Relaxed crystal structures

Na2HgGeS4 (Pmn21), relaxed in r2SCAN:
{"group": "Pmn2_1", "cell": {"a": 7.855, "b": 7.701, "c": 6.722}, "sites": [["Na", "4b", 0.2418, 0.1643, 0], ["Hg", "2a", 0, 0.3685, 0.499], ["Ge", "2a", 0, 0.6622, 1.0027], ["S", "2a", 0, 0.396, 0.8828], ["S", "2a", 0, 0.6611, 0.332], ["S", "4b", 0.2289, 0.8136, 0.9075]]}

Na2HgGeS4 (I-42m), relaxed in r2SCAN:
{"group": "I-42m", "cell": {"a": 5.601, "c": 12.843}, "sites": [["Na", "4d", 0, 0.5, 0.25], ["Hg", "2a", 0, 0, 0], ["Ge", "2b", 0, 0, 0.5], ["S", "8i", 0.2787, 0.2787, 0.1064]]}

Ag2MgGeS4 (I-42m), relaxed in r2SCAN:
{"group": "I-42m", "cell": {"a": 5.524, "c": 11.739}, "sites": [["Ag", "4d", 0, 0.5, 0.25], ["Mg", "2a", 0, 0, 0], ["Ge", "2b", 0, 0, 0.5], ["S", "8i", 0.2687, 0.2687, 0.112]]}

RaAg2GeS4 (I222), relaxed in r2SCAN:
{"group": "I222", "cell": {"a": 7.192, "b": 6.7, "c": 8.267}, "sites": [["Ag", "4j", 0, 0.5, 0.313], ["Ra", "2a", 0, 0, 0], ["Ge", "2c", 0, 0, 0.5], ["S", "8k", 0.1808, 0.1899, 0.3447]]}
